Relaxed crystal structures

Al2Sn2O5 (I4/mmm), relaxed in r2SCAN+rVV10:
{"group": "I4/mmm", "cell": {"a": 3.617, "c": 19.444}, "sites": [["Al", "4e", 0, 0, 0.0858], ["Sn", "4e", 0, 0, 0.3156], ["O", "2a", 0, 0, 0], ["O", "8g", 0, 0.5, 0.1222]]}

Al2Sn2O5 (P2/c), relaxed in r2SCAN+rVV10:
{"group": "P2/c", "cell": {"a": 9.443, "b": 4.885, "c": 5.169, "beta": 93.42}, "sites": [["Al", "4g", 0.0727, 0.7486, 0.5383], ["Sn", "4g", 0.3239, 0.2494, 0.4408], ["O", "2e", 0, 0.0541, 0.75], ["O", "4g", 0.1109, 0.5928, 0.8915], ["O", "4g", 0.2563, 0.1324, 0.0606]]}

Al2Sn2O5 (P21/c), relaxed in r2SCAN+rVV10:
{"group": "P2_1/c", "cell": {"a": 37.255, "b": 4.849, "c": 5.171, "beta": 89.44}, "sites": [["Al", "4e", 0.0647, 0.4994, 0.2502], ["Al", "4e", 0.0276, 0.4994, 0.8128], ["Al", "4e", 0.157, -0.0015, 0.8121], ["Al", "4e", 0.1199, -0.0004, 0.3759], ["Sn", "4e", 0.2206, 0.5009, 0.9336], ["Sn", "4e", 0.3082, 0.0015, 0.9263], ["Sn", "4e", 0.381, -0.0008, 0.2864], ["Sn", "4e", 0.4636, -0.0012, 0.8197], ["O", "4e", 0.0461, 0.8057, 0.0315], ["O", "4e", 0.0744, 0.3471, 0.8966], ["O", "4e", 0.0179, 0.3473, 0.1664], ["O", "4e", 0.1388, 0.3051, 0.5958], ["O", "4e", 0.1664, 0.843, 0.4635], ["O", "4e", 0.1101, 0.8473, 0.7298], ["O", "4e", 0.2036, 0.3836, 0.3072], ["O", "4e", 0.3261, 0.1146, 0.2979], ["O", "4e", 0.3631, 0.883, 0.9157], ["O", "4e", 0.4815, 0.1205, 0.1881]]}

Al2Sn2O5 (Ccc2), relaxed in r2SCAN+rVV10:
{"group": "Ccc2", "cell": {"a": 5.497, "b": 21.129, "c": 5.031}, "sites": [["Al", "8d", 0.1713, 0.175, 0], ["Sn", "8d", 0.295, 0.0753, 0.4988], ["O", "8d", 0.107, 0.1527, 0.3351], ["O", "8d", 0.373, 0.1157, 0.8697], ["O", "4c", 0.25, 0.25, 0.9351]]}

Al2Sn2O5 (P21), relaxed in r2SCAN+rVV10:
{"group": "P2_1", "cell": {"a": 37.067, "b": 4.819, "c": 5.172, "beta": 87.52}, "sites": [["Al", "2a", 0.0653, 0.5002, 0.9839], ["Al", "2a", 0.0652, 0.001, 0.4839], ["Al", "2a", 0.0278, 0.5002, 0.5567], ["Al", "2a", 0.0278, 0.001, 0.0567], ["Al", "2a", 0.1583, 0.9994, 0.5234], ["Al", "2a", 0.1583, 0.5015, 0.0227], ["Al", "2a", 0.1208, 0.0002, 0.0973], ["Al", "2a", 0.1209, 0.5008, 0.5971], ["Sn", "2a", 0.2225, 0.5028, 0.63], ["Sn", "2a", 0.2223, 0.9976, 0.1307], ["Sn", "2a", 0.3801, -0.0195, 0.027], ["Sn", "2a", 0.3799, 0.4812, 0.5522], ["Sn", "2a", 0.3087, 0.48, 0.0749], ["Sn", "2a", 0.3085, -0.0176, 0.5492], ["Sn", "2a", 0.4643, 0.5174, 0.0231], ["Sn", "2a", 0.4643, 0.0173, 0.4991], ["O", "2a", 0.0465, 0.8065, 0.7702], ["O", "2a", 0.0465, 0.6947, 0.2702], ["O", "2a", 0.0751, 0.3475, 0.6287], ["O", "2a", 0.075, 0.1537, 0.1287], ["O", "2a", 0.0181, 0.3476, 0.9117], ["O", "2a", 0.0181, 0.1536, 0.4117], ["O", "2a", 0.14, 0.3059, 0.3118], ["O", "2a", 0.1399, 0.1951, 0.812], ["O", "2a", 0.1678, 0.8432, 0.1733], ["O", "2a", 0.1678, 0.6576, 0.6733], ["O", "2a", 0.111, 0.8476, 0.4526], ["O", "2a", 0.111, 0.6536, 0.9527], ["O", "2a", 0.2053, 0.383, 1.0065], ["O", "2a", 0.2051, 0.1183, 0.5076], ["O", "2a", 0.3616, 0.0795, 0.6564], ["O", "2a", 0.3615, 0.5796, 0.9348], ["O", "2a", 0.3268, 0.5809, 0.4467], ["O", "2a", 0.3273, 0.0794, 0.1668], ["O", "2a", 0.4826, 0.4183, 0.394], ["O", "2a", 0.4827, 0.9182, 0.1169]]}

Al2Sn2O5 (P-1), relaxed in r2SCAN+rVV10:
{"group": "P-1", "cell": {"a": 35.952, "b": 4.786, "c": 5.202, "alpha": 90.12, "beta": 91.95, "gamma": 87.81}, "sites": [["Al", "2i", 0.0674, 0.4803, 0.2691], ["Al", "2i", 0.0673, 0.9806, 0.769], ["Al", "2i", 0.0287, 0.4919, 0.8226], ["Al", "2i", 0.0286, 0.992, 0.3224], ["Al", "2i", 0.1632, 0.9509, 0.8616], ["Al", "2i", 0.1636, 0.4513, 0.3564], ["Al", "2i", 0.1246, 0.9637, 0.4147], ["Al", "2i", 0.1248, 0.4643, 0.9135], ["Sn", "2i", 0.231, 0.4299, 1.0034], ["Sn", "2i", 0.2289, 0.9235, 0.5064], ["Sn", "2i", 0.3135, 0.3293, 0.4381], ["Sn", "2i", 0.3142, 0.8231, 0.9973], ["Sn", "2i", 0.3886, 0.2815, 0.9681], ["Sn", "2i", 0.3864, 0.7947, 0.4779], ["Sn", "2i", 0.4624, 0.2513, 0.4872], ["Sn", "2i", 0.4628, 0.764, 0.9909], ["O", "2i", 0.048, 0.7925, 0.0456], ["O", "2i", 0.0479, 0.6799, 0.5458], ["O", "2i", 0.0775, 0.3242, 0.92], ["O", "2i", 0.0774, 0.1311, 0.4201], ["O", "2i", 0.0187, 0.3413, 0.1713], ["O", "2i", 0.0186, 0.148, 0.6715], ["O", "2i", 0.1444, 0.2628, 0.6374], ["O", "2i", 0.1444, 0.1514, 0.1396], ["O", "2i", 0.1734, 0.7893, 0.5163], ["O", "2i", 0.1728, 0.6073, 1.0173], ["O", "2i", 0.1145, 0.8137, 0.7624], ["O", "2i", 0.1144, 0.6201, 0.2643], ["O", "2i", 0.2123, 0.316, 0.3655], ["O", "2i", 0.2113, 0.0627, 0.8656], ["O", "2i", 0.2834, 0.1489, 0.137], ["O", "2i", 0.3549, 0.0795, 0.2377], ["O", "2i", 0.3471, 0.0387, 0.729], ["O", "2i", 0.4271, 0.022, 0.2235], ["O", "2i", 0.4234, 0.0153, 0.7237], ["O", "2i", 0.5016, -0.0002, 0.2508]]}

Al2Sn2O5 (P-1), relaxed in r2SCAN+rVV10:
{"group": "P-1", "cell": {"a": 4.891, "b": 7.511, "c": 7.401, "alpha": 77.17, "beta": 84.88, "gamma": 109.32}, "sites": [["Al", "2i", 0.1987, 0.39, 0.013], ["Al", "2i", 0.4088, 0.8051, 0.0101], ["Sn", "2i", 0.9151, 0.9008, 0.3031], ["Sn", "2i", 0.7539, 0.337, 0.36], ["O", "2i", 0.3164, 0.9597, 0.1456], ["O", "2i", 0.5089, 0.363, 0.1366], ["O", "2i", 0.6872, 0.7452, 0.1368], ["O", "2i", 0.8803, 0.1798, 0.1727], ["O", "2i", 0.0824, 0.561, 0.1395]]}

Al2Sn2O5 (P2/c), relaxed in r2SCAN:
{"group": "P2/c", "cell": {"a": 9.671, "b": 4.899, "c": 5.198, "beta": 92.99}, "sites": [["Al", "4g", 0.0706, 0.7485, 0.5371], ["Sn", "4g", 0.3161, 0.2482, 0.4347], ["O", "2e", 0, 0.0541, 0.75], ["O", "4g", 0.1082, 0.5925, 0.89], ["O", "4g", 0.2498, 0.1317, 0.0579]]}

Al2Sn2O5 (P21), relaxed in r2SCAN+rVV10:
{"group": "P2_1", "cell": {"a": 5.173, "b": 4.841, "c": 18.613, "beta": 92.75}, "sites": [["Al", "2a", 0.0187, 0.0022, 0.1297], ["Al", "2a", 0.0553, 1.0006, 0.9445], ["Al", "2a", 0.4445, 1.0014, 0.0554], ["Al", "2a", 0.4806, 1, 0.8702], ["Sn", "2a", -0.0013, 0.5194, 0.5709], ["Sn", "2a", 0.0849, 0.9998, 0.7426], ["Sn", "2a", 0.4144, 0.0029, 0.2571], ["Sn", "2a", 0.4736, 0.5226, 0.4287], ["O", "2a", 0.0366, 0.8833, 0.223], ["O", "2a", 0.0882, 0.154, 0.0355], ["O", "2a", 0.1038, 0.4193, 0.4654], ["O", "2a", 0.1304, 0.8438, 0.8514], ["O", "2a", 0.2302, 0.6959, 0.0934], ["O", "2a", 0.2701, 0.3062, 0.9066], ["O", "2a", 0.3697, 0.1585, 0.1486], ["O", "2a", 0.3836, 0.9208, 0.4666], ["O", "2a", 0.4118, 0.8479, 0.9645], ["O", "2a", 0.4623, 0.1185, 0.7767]]}
